Relaxed structures from a DFT study of the L12 Al3Sc(111) / 6 atomic planes of rock-salt TiN(001) / L12 Al3Sc(111) junction

They can include metastable forms and reference structures, such as a clean host or a free molecule. Learned potentials proposed many of the starting structures, and made any amorphous part.

The stack (Al90N60Sc30Ti60), relaxed in r2SCAN under constraints:
240
Lattice="5.848 0 0 -2.924 14.9978 0 0 0 48" pbc="T T F"
Al 1.462 0.836 6.5
Al 4.386 0.836 6.5
Sc 0 3.336 6.5
Al 2.924 3.336 6.5
Al 1.462 5.836 6.5
Al 4.386 5.836 6.5
Al 0 8.335 6.5
Sc 2.924 8.335 6.5
Al -1.462 10.835 6.5
Al 1.462 10.835 6.5
Sc 0 13.334 6.5
Al 2.924 13.334 6.5
Al 0 1.669 8.855
Sc 2.924 1.669 8.855
Al 1.462 4.169 8.855
Al 4.386 4.169 8.855
Sc 0 6.668 8.855
Al 2.924 6.668 8.855
Al -1.462 9.168 8.855
Al 1.462 9.168 8.855
Al 0 11.667 8.855
Sc 2.924 11.667 8.855
Al -1.462 14.167 8.855
Al 1.462 14.167 8.855
Al 1.468 2.486 11.198
Al 4.384 2.486 11.199
Al 0.002 5.004 11.2
Sc 2.926 5.002 11.213
Al -1.457 7.509 11.189
Al 1.461 7.509 11.189
Al 2.926 10.036 11.225
Al -1.459 12.505 11.247
Al 1.463 12.505 11.247
Al 2.926 -0.001 11.257
Sc 0.002 10.007 11.254
Sc -2.922 14.985 11.261
Sc 0.004 3.294 13.515
Al 2.928 3.29 13.519
Al 1.468 5.852 13.542
Al 4.387 5.852 13.542
Sc 2.928 8.358 13.493
Al 1.463 0.819 13.629
Al 4.392 0.82 13.629
Al 0.004 8.321 13.61
Al -1.45 10.837 13.655
Al 1.457 10.837 13.654
Sc 0.004 13.323 13.651
Al 2.928 13.336 13.699
Al 1.555 4.215 15.694
Al 4.302 4.216 15.692
Al 2.929 6.66 15.948
Al -1.447 9.071 15.868
Al 1.456 9.072 15.867
Sc 0.004 6.509 16.006
Al -1.501 14.268 16.009
Al 1.509 14.265 16.011
Sc 2.928 1.836 16.064
Sc 2.929 11.61 16.132
Al 0.006 1.936 16.351
Al 0.005 11.537 16.438
N 2.929 2.363 18.442
N 0.005 2.411 18.463
Ti 1.476 3.939 18.485
Ti 4.382 3.944 18.485
N 0.005 5.498 18.451
N 0.005 11.428 18.519
N 2.928 11.435 18.473
Ti 1.468 0.849 18.601
Ti 4.391 0.849 18.606
N 2.929 5.42 18.612
Ti 1.497 6.963 18.61
Ti 4.359 6.961 18.606
N 0.005 8.435 18.623
N 2.929 8.439 18.637
Ti -1.463 9.909 18.6
Ti 1.473 9.911 18.592
Ti -1.466 12.949 18.626
Ti 1.475 12.945 18.624
N 0.005 14.383 18.626
N 2.929 14.413 18.658
Ti 0.005 2.434 20.626
Ti 2.929 2.431 20.617
N 1.464 3.922 20.613
N 4.393 3.922 20.612
Ti 0.005 5.414 20.629
N 1.469 0.927 20.673
N 4.388 0.928 20.673
Ti 2.929 5.406 20.678
N 1.463 6.92 20.678
N 4.394 6.921 20.679
Ti 0.005 8.436 20.703
Ti 2.928 8.433 20.721
N -1.459 9.925 20.69
N 1.469 9.925 20.689
Ti 0.006 11.415 20.672
Ti 2.928 11.416 20.665
N -1.459 12.913 20.698
N 1.469 12.913 20.699
Ti 0.005 14.413 20.709
Ti 2.929 14.42 20.72
Ti 1.468 0.934 22.801
Ti 4.39 0.932 22.791
N 0.005 2.426 22.778
N 2.929 2.428 22.779
Ti 1.466 3.926 22.788
Ti 4.391 3.922 22.789
N 0.005 5.422 22.793
N 2.929 5.424 22.805
Ti 1.466 6.921 22.808
Ti 4.391 6.918 22.816
N 0.004 8.418 22.842
N 2.93 8.419 22.844
Ti -1.458 9.918 22.818
Ti 1.468 9.919 22.835
N 0.003 11.417 22.817
N 2.931 11.418 22.82
Ti -1.458 12.915 22.821
Ti 1.468 12.917 22.826
N 0.004 14.424 22.828
N 2.93 14.423 22.831
N 1.467 0.928 24.93
N 4.391 0.928 24.927
Ti 0.004 2.424 24.909
Ti 2.929 2.426 24.915
N 1.466 3.926 24.9
N 4.392 3.925 24.897
Ti 0.006 5.428 24.935
Ti 2.928 5.429 24.918
N 1.466 9.918 24.946
Ti 0.005 11.415 24.948
N -1.456 12.919 24.926
N 1.466 12.92 24.923
Ti 0.006 14.429 24.937
Ti 2.928 14.425 24.932
N 1.465 6.923 24.956
N 4.392 6.922 24.957
Ti 0.005 8.415 24.959
Ti 2.93 8.418 24.955
N -1.456 9.916 24.957
Ti 2.929 11.414 24.958
N 0.003 2.42 27.04
N 2.931 2.419 27.04
Ti 1.467 3.919 27.027
Ti 4.39 3.925 27.018
Ti 1.467 12.937 27.033
Ti 1.467 0.922 27.073
Ti 4.392 0.924 27.082
N 0.008 5.428 27.059
N 2.927 5.427 27.061
Ti 1.468 6.926 27.127
Ti 4.39 6.929 27.12
N 0.003 8.417 27.128
N 2.931 8.418 27.127
Ti -1.457 9.909 27.117
Ti 1.468 9.902 27.07
N 0.002 11.419 27.079
N 2.933 11.419 27.078
Ti -1.458 12.938 27.053
N 0.007 14.429 27.07
N 2.927 14.429 27.071
Ti -0.004 2.456 29.12
Ti 2.937 2.457 29.118
N 1.467 3.889 29.107
N 4.391 3.919 29.078
Ti 0.006 5.351 29.136
Ti 2.929 5.352 29.141
N 1.467 9.917 29.135
Ti 0.037 11.458 29.142
Ti 2.897 11.458 29.139
N -1.456 12.93 29.142
N 1.467 12.939 29.119
N 1.467 0.935 29.227
Ti 0.015 8.439 29.249
Ti 0.012 14.412 29.158
Ti 2.923 14.414 29.16
N 4.391 0.943 29.273
N 1.468 6.865 29.303
N 4.391 6.909 29.281
Ti 2.92 8.436 29.251
N -1.456 9.993 29.292
Al 1.469 1.071 31.309
Al 4.394 6.467 31.384
Sc 4.392 1.143 31.615
Al -0.034 3.799 31.73
Al 2.969 3.798 31.73
Sc 1.468 6.373 31.672
Sc -1.456 11.068 31.754
Al 1.469 11.204 31.807
Al -0.004 13.62 31.898
Al 2.939 13.619 31.899
Al 0.093 8.758 32.045
Al 2.843 8.759 32.045
Al 4.392 2.88 34.044
Al 0.014 0.384 34.098
Al 2.922 0.383 34.099
Sc 1.468 2.87 34.099
Al 0.004 5.361 34.113
Al 2.931 5.362 34.113
Al -1.456 12.863 34.15
Sc -1.455 7.836 34.227
Al 1.469 7.832 34.222
Al 0.009 10.392 34.206
Al 2.927 10.391 34.206
Sc 1.468 12.899 34.26
Al 0.006 2.052 36.502
Al 2.928 2.053 36.502
Al 1.467 4.544 36.49
Sc 4.391 4.531 36.483
Al 0.009 7.029 36.546
Al 2.925 7.029 36.546
Al -1.457 9.545 36.547
Sc 1.467 9.544 36.534
Sc -1.457 14.552 36.497
Al 1.467 14.58 36.525
Al 0.002 12.052 36.56
Al 2.933 12.052 36.561
Al 1.466 1.215 38.893
Sc 4.39 1.215 38.893
Al 0.004 3.715 38.893
Al 2.928 3.715 38.893
Sc 1.466 6.214 38.893
Al 4.39 6.214 38.893
Al 0.004 8.714 38.893
Al 2.928 8.714 38.893
Sc -1.458 11.213 38.893
Al 1.466 11.213 38.893
Al 0.004 13.713 38.893
Al 2.928 13.713 38.893
Al 0.004 0.382 41.248
Al 2.928 0.382 41.248
Sc 1.466 2.882 41.248
Al 4.39 2.882 41.248
Al 0.004 5.382 41.248
Al 2.928 5.382 41.248
Sc -1.458 7.881 41.248
Al 1.466 7.881 41.248
Al 0.004 10.381 41.248
Al 2.928 10.381 41.248
Al -1.458 12.88 41.248
Sc 1.466 12.88 41.248

The stack (Al90N60Sc30Ti60), relaxed in r2SCAN under constraints:
240
Lattice="5.848 0 0 -2.924 14.9978 0 0 0 48" pbc="T T F"
Al 1.462 0.836 6.5
Al 4.386 0.836 6.5
Sc 0 3.336 6.5
Al 2.924 3.336 6.5
Al 1.462 5.836 6.5
Al 4.386 5.836 6.5
Al 0 8.335 6.5
Sc 2.924 8.335 6.5
Al -1.462 10.835 6.5
Al 1.462 10.835 6.5
Sc 0 13.334 6.5
Al 2.924 13.334 6.5
Al 0 1.669 8.855
Sc 2.924 1.669 8.855
Al 1.462 4.169 8.855
Al 4.386 4.169 8.855
Sc 0 6.668 8.855
Al 2.924 6.668 8.855
Al -1.462 9.168 8.855
Al 1.462 9.168 8.855
Al 0 11.667 8.855
Sc 2.924 11.667 8.855
Al -1.462 14.167 8.855
Al 1.462 14.167 8.855
Al 2.928 0.035 11.227
Al 1.465 2.506 11.249
Al 4.391 2.505 11.249
Al -1.454 7.482 11.202
Al 1.462 7.482 11.202
Sc 0.004 9.999 11.215
Al 2.928 10 11.202
Al -1.461 12.506 11.191
Al 1.469 12.506 11.19
Sc 0.004 0.007 11.255
Al 0.004 4.997 11.26
Sc 2.929 4.984 11.265
Al 0.008 8.285 13.526
Sc 2.932 8.29 13.522
Al -1.452 10.845 13.546
Al 1.466 10.845 13.545
Sc 0.008 13.353 13.494
Al 1.471 5.816 13.637
Al 4.39 5.815 13.638
Al 2.931 13.316 13.608
Al 1.46 0.836 13.657
Al 4.402 0.836 13.657
Sc 0.007 3.323 13.654
Al 2.931 3.334 13.707
Al -1.365 9.209 15.704
Al 1.382 9.213 15.703
Al 0.011 11.655 15.949
Al -1.463 14.07 15.863
Al 1.481 14.067 15.864
Al 1.509 4.253 16.022
Al 4.352 4.259 16.021
Sc 2.935 11.511 16.006
Sc 2.935 1.598 16.142
Sc 0.011 6.828 16.079
Al 0.012 1.525 16.447
Al 2.937 6.924 16.366
N 0.014 7.332 18.45
N 0.014 1.401 18.531
N 2.937 1.408 18.484
N 2.937 7.378 18.471
Ti -1.438 8.907 18.502
Ti 1.467 8.91 18.496
N 2.938 10.464 18.459
Ti 1.484 2.92 18.637
Ti 4.391 2.922 18.632
N 0.014 4.353 18.639
Ti 1.475 5.818 18.614
Ti 4.401 5.814 18.612
N 0.014 10.386 18.618
Ti -1.417 11.931 18.613
Ti 1.443 11.928 18.614
N 0.014 13.408 18.637
N 2.938 13.401 18.617
Ti -1.442 14.88 18.596
Ti 1.471 14.88 18.604
N 2.938 4.384 18.67
Ti 0.014 7.395 20.626
Ti 2.938 7.397 20.636
N -1.45 8.888 20.623
N 1.479 8.888 20.622
Ti 2.938 10.382 20.636
Ti 0.014 1.387 20.683
Ti 2.938 1.389 20.675
N 1.479 2.884 20.714
N 4.398 2.883 20.714
Ti 0.013 4.383 20.722
Ti 2.939 4.39 20.732
N 1.474 5.894 20.686
N 4.403 5.894 20.685
Ti 0.014 10.374 20.686
N -1.451 11.889 20.68
N 1.479 11.89 20.679
Ti 0.013 13.405 20.722
Ti 2.939 13.406 20.703
N -1.446 14.897 20.694
N 1.474 14.895 20.695
N 0.014 1.391 22.833
N 2.939 1.391 22.835
Ti 1.477 2.882 22.837
N 0.016 4.39 22.844
N 2.938 4.389 22.846
Ti 1.476 5.896 22.814
Ti 4.402 5.9 22.816
N 0.015 7.395 22.793
N 2.938 7.393 22.792
Ti -1.448 8.888 22.785
Ti 1.477 8.888 22.795
N 0.015 10.387 22.81
N 2.938 10.385 22.798
Ti -1.448 11.883 22.813
Ti 1.477 11.887 22.812
N 0.016 13.391 22.84
N 2.937 13.39 22.837
Ti -1.446 14.894 22.843
Ti 1.476 14.896 22.823
Ti 4.399 2.885 22.854
Ti 2.937 4.384 24.949
N 1.477 5.892 24.927
N 4.401 5.892 24.923
Ti 0.014 7.398 24.935
Ti 2.94 7.395 24.926
N -1.448 8.889 24.929
N 1.478 8.889 24.932
Ti 0.013 10.384 24.919
Ti 2.94 10.382 24.938
N -1.449 11.887 24.923
N 1.479 11.888 24.925
Ti 0.016 13.395 24.947
Ti 0.015 1.391 24.967
Ti 2.939 1.39 24.977
N 1.476 2.886 24.974
N 4.401 2.888 24.968
Ti 0.016 4.388 24.953
Ti 2.938 13.392 24.951
N -1.448 14.891 24.957
N 1.478 14.893 24.967
Ti 4.4 5.892 27.042
Ti -1.446 11.881 27.044
N 0.014 1.39 27.141
N 2.941 1.391 27.14
Ti 1.477 2.888 27.135
Ti 4.401 2.882 27.1
N 0.019 4.387 27.092
N 2.936 4.387 27.093
Ti 1.478 5.899 27.057
N 0.013 7.395 27.062
N 2.941 7.396 27.061
Ti -1.447 8.891 27.09
Ti 1.477 8.891 27.084
N 0.013 10.383 27.066
N 2.941 10.384 27.064
Ti 1.476 11.877 27.056
N 0.019 13.391 27.083
N 2.936 13.39 27.083
Ti -1.446 14.9 27.089
Ti 1.477 14.892 27.136
N 1.477 5.923 29.137
N 4.401 5.896 29.109
Ti 0.006 7.369 29.142
Ti 2.949 7.367 29.144
N -1.447 11.878 29.13
N 1.477 11.87 29.126
N 4.402 2.879 29.197
Ti -0.003 4.439 29.174
Ti 2.957 4.442 29.176
N 1.477 8.886 29.24
Ti 0.009 10.408 29.159
Ti 2.944 10.407 29.152
Ti -0.012 13.339 29.159
Ti 2.968 13.343 29.158
N -1.447 14.897 29.152
Ti 0.017 1.389 29.274
Ti 2.937 1.39 29.267
N 1.477 2.956 29.318
N -1.446 8.886 29.285
N 1.477 14.815 29.317
Al 1.477 8.879 31.323
Sc -1.446 8.829 31.634
Al 4.401 3.746 31.736
Sc 1.478 14.011 31.716
Sc 1.478 3.658 31.755
Al -0.024 6.223 31.802
Al 2.983 6.22 31.803
Al 2.932 11.416 31.85
Al -1.446 13.844 31.789
Al 0.027 11.414 31.851
Al 0.073 1.301 32.082
Al 2.887 1.305 32.08
Sc 1.479 7.172 34.143
Al 4.403 7.155 34.104
Al 0.023 9.652 34.114
Al 2.935 9.652 34.114
Al 1.479 12.16 34.13
Al 0.012 4.671 34.174
Al 2.947 4.672 34.173
Al 0.013 14.628 34.216
Al 2.946 14.628 34.218
Al 1.479 2.179 34.267
Sc 4.403 2.185 34.294
Sc -1.445 12.12 34.265
Al 1.48 5.497 36.542
Sc 4.404 5.501 36.535
Al 0.016 7.987 36.537
Al 2.943 7.987 36.537
Sc 1.48 10.483 36.52
Sc 1.48 0.477 36.568
Al 4.404 0.472 36.585
Al 0.023 2.998 36.594
Al 2.937 2.998 36.594
Al -1.444 10.454 36.552
Al 0.021 12.973 36.583
Al 2.939 12.973 36.584
Al 0.019 1.317 38.933
Al 2.943 1.317 38.933
Sc 1.481 3.817 38.933
Al 4.405 3.817 38.933
Al 0.019 6.316 38.933
Al 2.943 6.316 38.933
Sc -1.443 8.816 38.933
Al 1.481 8.816 38.933
Al 0.019 11.316 38.933
Al 2.943 11.316 38.933
Al -1.443 13.815 38.933
Sc 1.481 13.815 38.933
Al 1.481 2.15 41.287
Sc 4.405 2.15 41.287
Al 0.019 4.649 41.287
Al 2.943 4.649 41.287
Sc 1.481 7.149 41.287
Al 4.405 7.149 41.287
Al 0.019 9.649 41.287
Al 2.943 9.649 41.287
Sc -1.443 12.148 41.287
Al 1.481 12.148 41.287
Al 0.019 14.648 41.287
Al 2.943 14.648 41.287

The stack (Al90N60Sc30Ti60), relaxed in r2SCAN under constraints:
240
Lattice="5.848 0 0 -2.924 14.9978 0 0 0 48" pbc="T T F"
Al 1.462 0.836 6.5
Al 4.386 0.836 6.5
Sc 0 3.336 6.5
Al 2.924 3.336 6.5
Al 1.462 5.836 6.5
Al 4.386 5.836 6.5
Al 0 8.335 6.5
Sc 2.924 8.335 6.5
Al -1.462 10.835 6.5
Al 1.462 10.835 6.5
Sc 0 13.334 6.5
Al 2.924 13.334 6.5
Al 0 1.669 8.855
Sc 2.924 1.669 8.855
Al 1.462 4.169 8.855
Al 4.386 4.169 8.855
Sc 0 6.668 8.855
Al 2.924 6.668 8.855
Al -1.462 9.168 8.855
Al 1.462 9.168 8.855
Al 0 11.667 8.855
Sc 2.924 11.667 8.855
Al -1.462 14.167 8.855
Al 1.462 14.167 8.855
Sc 0.003 0.003 11.218
Al 2.927 0.005 11.202
Al 1.469 2.509 11.192
Al 4.386 2.509 11.193
Al 0.004 5.035 11.228
Al -1.459 7.504 11.25
Al 1.466 7.504 11.249
Al -1.462 12.484 11.2
Al 1.47 12.484 11.2
Sc 2.927 5.006 11.258
Sc 0.004 9.985 11.262
Al 2.928 9.996 11.259
Sc 0.007 3.359 13.5
Sc 0.006 13.292 13.517
Al 2.931 13.287 13.524
Al 1.465 0.852 13.55
Al 4.394 0.852 13.551
Al 2.931 3.32 13.621
Al -1.453 10.816 13.633
Al 1.463 10.816 13.634
Al 1.476 5.836 13.662
Al 4.384 5.835 13.661
Al 0.006 8.334 13.701
Sc 2.93 8.322 13.656
Al -1.541 14.209 15.701
Al 1.555 14.206 15.699
Al 1.48 4.066 15.883
Al 4.383 4.07 15.883
Sc 2.933 1.498 16.024
Al 0.01 1.656 15.959
Al -1.41 9.265 16.014
Al 1.424 9.27 16.016
Sc 0.01 6.615 16.141
Sc 2.933 11.831 16.07
Al 0.011 11.923 16.344
Al 2.935 6.543 16.449
N 2.936 0.515 18.461
N 2.936 6.447 18.532
N 0.012 6.453 18.485
N 0.012 12.429 18.482
N 2.936 12.379 18.456
Ti -1.457 13.956 18.505
Ti 1.483 13.953 18.49
N 0.011 0.436 18.627
Ti 1.443 1.985 18.615
Ti 4.429 1.981 18.622
N 0.013 3.455 18.644
N 2.936 3.454 18.635
Ti 1.468 4.926 18.61
Ti 4.405 4.929 18.61
Ti -1.441 7.967 18.636
Ti 1.465 7.967 18.641
N 2.937 9.403 18.642
Ti -1.449 10.867 18.618
Ti 1.473 10.871 18.617
N 0.012 9.432 18.673
Ti 2.937 0.432 20.637
Ti 2.935 12.448 20.63
Ti 0.014 12.451 20.639
N -1.447 13.938 20.634
N 1.472 13.938 20.633
Ti 0.012 0.423 20.691
N 1.478 1.935 20.692
N 4.395 1.936 20.692
Ti 0.014 3.449 20.73
Ti 2.936 3.451 20.713
N 1.473 4.943 20.697
N 4.401 4.943 20.697
Ti 0.012 6.435 20.682
Ti 2.937 6.433 20.69
N -1.447 7.934 20.71
N 1.473 7.934 20.711
Ti 0.013 9.443 20.736
Ti 2.937 9.436 20.725
N -1.452 10.947 20.689
N 1.477 10.947 20.69
N 0.013 0.437 22.826
N 2.937 0.435 22.814
Ti 1.477 1.931 22.84
Ti 4.399 1.928 22.821
N 0.013 3.434 22.848
N 2.938 3.433 22.846
Ti 1.475 4.94 22.831
Ti 4.4 4.936 22.83
N 0.013 6.439 22.831
N 2.938 6.439 22.828
Ti -1.448 7.937 22.835
Ti 1.474 7.938 22.826
N 0.013 9.442 22.847
N 2.938 9.443 22.844
Ti 1.477 10.95 22.821
Ti -1.45 10.954 22.819
N 0.012 12.446 22.801
N 2.938 12.448 22.801
Ti -1.448 13.942 22.801
Ti 1.474 13.939 22.828
Ti 0.014 0.438 24.941
N 1.477 4.936 24.937
N 4.399 4.936 24.941
Ti 0.015 9.44 24.947
N -1.449 10.947 24.93
N 1.476 10.946 24.929
Ti 0.012 12.449 24.939
Ti 2.938 12.452 24.948
N 1.475 13.941 24.945
Ti 2.938 0.436 24.966
N 1.477 1.933 24.962
N 4.398 1.932 24.969
Ti 0.012 3.431 24.955
Ti 2.939 3.428 24.958
Ti 0.015 6.439 24.964
Ti 2.937 6.441 24.952
N -1.449 7.94 24.958
N 1.476 7.939 24.956
Ti 2.937 9.444 24.951
N -1.447 13.943 24.954
Ti 1.475 10.937 27.049
N 0.016 0.439 27.133
N 2.937 0.439 27.132
Ti 1.475 1.927 27.103
Ti 4.401 1.933 27.139
N 0.011 3.433 27.097
N 2.942 3.432 27.097
Ti 1.476 4.937 27.054
Ti 4.4 4.945 27.068
N 0.016 6.443 27.081
N 2.937 6.444 27.082
Ti -1.448 7.942 27.097
Ti 1.477 7.943 27.103
N 0.017 9.437 27.082
N 2.936 9.437 27.082
Ti -1.447 10.932 27.06
N 0.011 12.445 27.081
N 2.941 12.444 27.082
Ti -1.448 13.944 27.135
Ti 1.477 13.952 27.085
N 1.477 4.943 29.121
N 4.399 4.968 29.148
N -1.447 10.925 29.129
N 1.476 10.934 29.136
N 1.477 13.95 29.147
N 1.476 1.926 29.192
Ti 0.035 3.481 29.179
Ti 2.92 3.485 29.177
Ti 0.024 6.416 29.153
Ti 2.928 6.416 29.158
Ti 0.021 9.463 29.167
Ti 2.932 9.461 29.166
Ti 0.042 12.393 29.164
Ti 2.911 12.398 29.161
Ti 0.012 0.44 29.277
Ti 2.939 0.438 29.264
N 4.401 2.002 29.32
N -1.448 7.936 29.255
N 1.477 7.938 29.3
N -1.447 13.869 29.315
Al -1.448 7.937 31.336
Sc 1.478 7.89 31.649
Sc -1.446 13.073 31.721
Sc 4.403 2.729 31.771
Al 1.478 2.823 31.763
Al 0.06 5.289 31.823
Al 2.9 5.293 31.825
Al 1.477 12.907 31.795
Al 0.008 10.477 31.862
Al 2.951 10.474 31.862
Al -0.033 0.372 32.086
Al 2.994 0.369 32.084
Al 1.48 6.223 34.122
Al 0.013 8.718 34.128
Al 2.949 8.718 34.128
Al -1.444 11.225 34.141
Al 0.025 3.737 34.188
Al 2.937 3.736 34.189
Sc 4.404 6.238 34.161
Al 0.024 13.694 34.225
Al 2.938 13.693 34.224
Sc 1.48 1.249 34.306
Al 4.404 1.242 34.275
Sc 1.48 11.185 34.277
Sc 1.482 4.566 36.548
Sc -1.441 9.549 36.532
Al 0.015 2.062 36.606
Al 2.949 2.062 36.605
Al 4.407 4.562 36.556
Al 0.022 7.053 36.551
Al 2.943 7.053 36.551
Al 1.482 9.521 36.564
Al 0.018 12.038 36.595
Al 2.947 12.038 36.594
Al -1.441 14.534 36.596
Sc 1.483 14.54 36.577
Al 0.023 0.382 38.944
Al 2.947 0.382 38.944
Al 1.485 2.882 38.944
Sc 4.409 2.882 38.944
Al 0.023 5.382 38.944
Al 2.947 5.382 38.944
Al -1.439 7.881 38.944
Sc 1.485 7.881 38.944
Al 0.023 10.381 38.944
Al 2.947 10.381 38.944
Sc -1.439 12.881 38.944
Al 1.485 12.881 38.944
Sc 1.485 1.215 41.299
Al 4.409 1.215 41.299
Al 0.023 3.715 41.299
Al 2.947 3.715 41.299
Al 1.485 6.214 41.299
Sc 4.409 6.214 41.299
Al 0.023 8.714 41.299
Al 2.947 8.714 41.299
Al -1.439 11.214 41.299
Sc 1.485 11.214 41.299
Al 0.023 13.713 41.299
Al 2.947 13.713 41.299

The stack (Al87N60Sc29Ti60), relaxed in r2SCAN under constraints:
236
Lattice="5.848 0 0 -2.924 14.9978 0 0 0 48" pbc="T T F"
Al 1.462 0.836 6.5
Al 4.386 0.836 6.5
Sc 0 3.336 6.5
Al 2.924 3.336 6.5
Al 1.462 5.836 6.5
Al 4.386 5.836 6.5
Al 0 8.335 6.5
Sc 2.924 8.335 6.5
Al -1.462 10.835 6.5
Al 1.462 10.835 6.5
Sc 0 13.334 6.5
Al 2.924 13.334 6.5
Al 0 1.669 8.855
Sc 2.924 1.669 8.855
Al 1.462 4.169 8.855
Al 4.386 4.169 8.855
Sc 0 6.668 8.855
Al 2.924 6.668 8.855
Al -1.462 9.168 8.855
Al 1.462 9.168 8.855
Al 0 11.667 8.855
Sc 2.924 11.667 8.855
Al -1.462 14.167 8.855
Al 1.462 14.167 8.855
Sc 0.002 0.006 11.25
Al 2.926 0.034 11.224
Al 1.462 2.505 11.247
Al 4.389 2.505 11.246
Al -1.456 7.48 11.207
Al 1.46 7.48 11.207
Sc 0.002 9.994 11.217
Al 2.926 9.995 11.203
Al -1.463 12.502 11.188
Al 1.467 12.502 11.187
Al 0.002 4.997 11.261
Sc 2.926 4.983 11.27
Al 0.004 8.281 13.538
Sc 2.928 8.287 13.531
Al -1.454 10.837 13.546
Al 1.46 10.837 13.545
Sc 0.003 13.344 13.488
Al 1.456 0.834 13.648
Al 4.397 0.835 13.649
Al 1.466 5.813 13.645
Al 4.388 5.813 13.645
Al 2.927 13.313 13.591
Sc 0.003 3.321 13.651
Al 2.927 3.329 13.712
Al -1.372 9.207 15.724
Al 1.379 9.208 15.724
Al -1.468 14.075 15.839
Al 1.474 14.074 15.837
Al 0.005 11.653 15.942
Al 1.503 4.235 16.029
Al 4.354 4.235 16.028
Sc 2.928 11.536 15.983
Sc 2.928 1.579 16.141
Sc 0.003 6.814 16.094
Al 0.005 1.501 16.447
Al 2.929 6.901 16.383
N 0.004 1.342 18.529
N 2.929 1.353 18.482
N 0.004 7.273 18.464
N 2.928 7.313 18.485
Ti -1.447 8.844 18.526
Ti 1.457 8.84 18.523
N 2.929 10.388 18.478
Ti 1.475 2.865 18.64
Ti 4.382 2.866 18.644
Ti 1.465 5.76 18.634
Ti 4.391 5.761 18.63
N 0.004 10.32 18.629
Ti -1.425 11.854 18.604
Ti 1.434 11.859 18.614
N 0.005 13.342 18.634
N 2.929 13.329 18.602
Ti -1.452 14.815 18.59
Ti 1.461 14.819 18.576
N 0.004 4.299 18.651
N 2.929 4.327 18.681
Ti 0.005 7.331 20.646
N -1.459 8.823 20.641
N 1.468 8.823 20.641
Ti 2.928 10.316 20.648
Ti 0.004 1.323 20.68
Ti 2.929 1.324 20.672
N 1.469 2.823 20.716
N 4.388 2.823 20.716
Ti 0.005 4.323 20.735
Ti 2.928 4.331 20.744
N 1.464 5.832 20.706
N 4.393 5.832 20.707
Ti 2.928 7.334 20.655
Ti 0.005 10.309 20.696
N -1.46 11.825 20.677
N 1.47 11.824 20.678
Ti 0.005 13.341 20.717
Ti 2.928 13.342 20.694
N -1.455 14.832 20.681
N 1.465 14.832 20.681
N 0.005 1.33 22.822
N 2.929 1.331 22.824
Ti 1.468 2.825 22.842
Ti 4.391 2.825 22.834
Ti 1.466 5.835 22.827
Ti 4.392 5.834 22.84
N 0.005 7.33 22.822
N 2.928 7.327 22.821
Ti -1.457 8.821 22.797
Ti 1.467 8.823 22.803
N 0.004 10.32 22.816
N 2.929 10.318 22.805
Ti -1.457 11.82 22.833
Ti 1.467 11.819 22.804
N 0.005 13.325 22.82
N 2.929 13.324 22.816
Ti -1.456 14.831 22.813
Ti 1.465 14.829 22.846
N 0.005 4.33 22.865
N 2.929 4.329 22.868
Ti 0.006 1.333 24.946
N -1.458 8.822 24.945
N 1.468 8.821 24.945
Ti 0.004 10.315 24.921
Ti 2.928 10.314 24.937
N -1.459 11.822 24.931
N 1.469 11.821 24.93
Ti 0.005 13.327 24.911
Ti 2.928 13.324 24.917
N -1.458 14.828 24.941
N 1.468 14.827 24.942
Ti 2.929 1.332 24.957
N 1.466 2.829 24.968
N 4.391 2.83 24.97
Ti 0.004 4.331 24.985
Ti 2.93 4.328 24.982
N 1.467 5.831 24.951
N 4.391 5.829 24.953
Ti 0.003 7.33 24.976
Ti 2.931 7.328 24.969
Ti -1.456 11.816 27.031
N 0.005 13.324 27.047
N 2.929 13.324 27.048
Ti 1.467 14.834 27.039
N 0.008 1.333 27.082
N 2.926 1.333 27.081
Ti 1.467 2.834 27.11
Ti 4.392 2.822 27.123
N 0.003 4.33 27.129
N 2.931 4.33 27.129
Ti 1.467 5.827 27.076
Ti 4.39 5.827 27.06
N 0.003 7.323 27.117
N 2.93 7.323 27.116
Ti -1.457 8.826 27.104
Ti 1.467 8.816 27.099
N 0.009 10.317 27.061
N 2.925 10.318 27.059
Ti 1.466 11.82 27.073
Ti -1.458 14.828 27.086
Ti 2.902 1.312 29.147
Ti 0.026 10.335 29.122
Ti 2.907 10.335 29.116
N -1.457 11.789 29.09
Ti 0 13.321 29.134
Ti 2.933 13.322 29.133
N 1.467 14.851 29.098
Ti 0.033 1.312 29.153
N 1.467 2.865 29.248
Ti 0.003 4.378 29.166
Ti 2.93 4.381 29.167
Ti 0.003 7.277 29.159
Ti 2.93 7.276 29.162
N 1.466 8.791 29.236
N 1.467 11.829 29.192
N -1.457 14.812 29.217
N 4.391 2.827 29.326
N 1.467 5.828 29.265
N 4.391 5.829 29.269
N -1.456 8.834 29.305
Al -1.457 11.871 31.096
Al 1.466 14.733 31.087
Al 4.391 2.521 31.307
Al 1.467 2.652 31.297
Al 1.468 8.966 31.272
Al -1.461 9.083 31.287
Sc 1.468 11.957 31.416
Sc -1.459 14.643 31.477
Al -0.026 3.316 33.581
Al 2.96 3.316 33.582
Sc 1.466 5.761 33.578
Al 4.39 5.797 33.622
Al -0.043 8.2 33.561
Al 2.975 8.201 33.563
Sc 4.392 0.756 33.742
Sc -1.457 10.748 33.745
Al 0.053 13.206 33.681
Al 2.881 13.205 33.683
Al 1.468 10.66 33.812
Al 1.468 1.017 33.855
Al 1.468 4.085 36.026
Sc 4.392 4.107 36.045
Al -0.003 6.572 36.018
Al 2.937 6.572 36.021
Sc -1.456 14.089 36.038
Al -0.001 1.619 36.083
Al 2.937 1.62 36.082
Al -1.457 9.045 36.059
Sc 1.467 9.038 36.054
Al 0.022 11.574 36.083
Al 2.914 11.573 36.083
Al 1.467 14.057 36.051
Sc 1.469 2.426 38.431
Al 4.393 2.426 38.431
Al 0.007 4.926 38.431
Al 2.931 4.926 38.431
Al 1.469 7.426 38.431
Sc 4.393 7.426 38.431
Al 0.007 9.925 38.431
Al 2.931 9.925 38.431
Al -1.455 12.425 38.431
Sc 1.469 12.425 38.431
Al 0.007 14.924 38.431
Al 2.931 14.924 38.431
Al 1.469 0.759 40.786
Sc 4.393 0.759 40.786
Al 0.007 3.259 40.786
Al 2.931 3.259 40.786
Sc 1.469 5.759 40.786
Al 4.393 5.759 40.786
Al 0.007 8.258 40.786
Al 2.931 8.258 40.786
Sc -1.455 10.758 40.786
Al 1.469 10.758 40.786
Al 0.007 13.257 40.786
Al 2.931 13.257 40.786
